Relaxed surfaces of BiKTc2O6 (Pmn21)

Miller indices refer to the conventional cell with roughly a = 7.9 Å, b = 5.6 Å, c = 5.6 Å. A slab's termination, or an adsorbate's site, needn't be the most stable one. Unless it was free, the lattice is the bulk crystal's, which may come from another functional.

A (100) slab (4 Bi, 4 K, 24 O and 8 Tc atoms), relaxed in r2SCAN+rVV10 with the first 20 atoms held:
40
Lattice="5.5994 0 0 0 5.5784 0 0 0 29.6794" pbc="T T F"
Bi 0.135 1.082 11.731
O 3.242 1.388 11.731
K 2.846 4.203 11.731
O 5.373 4.436 11.731
O 1.297 0.147 13.415
O 1.501 2.841 13.504
Tc 2.855 1.464 13.686
Tc 0.055 4.115 13.727
O 4.301 2.737 13.909
O 4.096 5.431 13.998
O 2.573 1.143 15.682
K 0.046 1.376 15.682
O 0.442 4.19 15.682
Bi 2.935 4.497 15.682
O 4.096 5.431 17.366
O 4.301 2.737 17.455
Tc 0.055 4.115 17.637
Tc 2.855 1.464 17.678
O 1.297 0.147 17.948
O 1.501 2.841 17.859
K 0.03 1.396 7.509
O 2.646 0.97 7.773
O 0.501 4.315 7.771
Bi 2.674 4.373 7.893
O 4.511 2.552 9.512
O 3.979 5.235 9.525
O 1.808 3.081 9.646
Tc 2.938 1.393 9.701
Tc 0.063 4.118 9.682
O 1.23 0.254 10.003
O 3.274 1.427 19.635
K 2.854 4.178 19.635
O 5.417 4.369 19.641
Bi 0.176 1.085 19.866
O 1.484 0.007 21.333
O 1.37 2.669 21.441
Tc 2.926 1.433 21.493
Tc 0.009 4.094 21.521
O 4.423 0.129 21.673
O 4.206 2.856 21.801

A (100) slab (8 Bi, 8 K, 48 O and 16 Tc atoms), relaxed in r2SCAN+rVV10:
80
Lattice="5.5784 0 0 0 11.1988 0 0 0 31.3636" pbc="T T F"
K 1.46 5.559 7.613
O 0.923 3.025 7.798
O 4.367 5.133 7.757
Bi 4.316 2.954 7.913
O 2.56 1.113 9.466
O 5.213 1.581 9.501
O 5.551 7.066 9.54
Tc 1.367 2.663 9.642
O 3.054 3.86 9.588
Tc 4.218 5.654 9.612
O 2.696 6.856 9.553
Tc 1.428 8.295 9.91
Tc 4.012 11.155 9.891
O 0.237 4.326 10.037
O 2.817 9.665 10.008
O 0.141 9.938 10.072
O 4.438 0.289 11.736
O 1.448 2.4 11.708
K 4.192 2.834 11.716
Bi 1.063 5.42 11.724
O 4.445 5.794 11.741
K 4.212 8.318 11.73
Bi 1.13 11.092 11.68
O 1.364 7.899 11.77
O 0.14 4.286 13.434
O 0.155 9.904 13.379
O 2.848 4.116 13.528
O 2.842 9.719 13.48
Tc 1.482 2.746 13.664
Tc 4.126 5.557 13.731
Tc 1.469 8.365 13.724
Tc 4.139 11.142 13.74
O 2.777 1.321 13.926
O 2.765 6.928 13.936
O 5.464 1.494 13.985
O 5.446 7.109 14.031
Bi 4.5 2.658 15.649
O 1.16 3.04 15.678
O 4.212 5.161 15.699
K 1.394 5.562 15.684
Bi 4.501 8.257 15.716
O 1.16 8.639 15.687
O 4.212 10.76 15.666
K 1.394 11.161 15.68
O 5.446 1.509 17.333
O 2.765 1.329 17.429
O 2.777 6.92 17.439
O 5.464 7.093 17.379
Tc 1.469 2.766 17.641
Tc 4.139 5.542 17.625
Tc 4.126 11.157 17.634
Tc 1.482 8.345 17.7
O 2.847 9.715 17.837
O 2.842 4.12 17.885
O 0.14 9.885 17.931
O 0.155 4.305 17.985
O 4.445 0.194 19.624
O 1.364 2.3 19.595
K 4.212 2.718 19.635
O 4.438 5.888 19.629
K 4.192 8.433 19.649
Bi 1.063 11.019 19.641
Bi 1.13 5.492 19.685
O 1.448 7.999 19.657
O 0.141 4.338 21.293
O 0.237 9.925 21.328
O 2.817 4.066 21.357
Tc 1.428 2.696 21.455
Tc 4.012 5.556 21.474
Tc 1.367 8.262 21.722
Tc 4.218 0.054 21.753
O 2.696 1.256 21.812
O 5.551 1.466 21.825
O 3.054 9.459 21.777
O 2.56 6.713 21.899
O 5.213 7.181 21.863
Bi 4.316 8.553 23.452
O 0.923 8.624 23.567
O 4.367 10.733 23.608
K 1.46 11.158 23.752
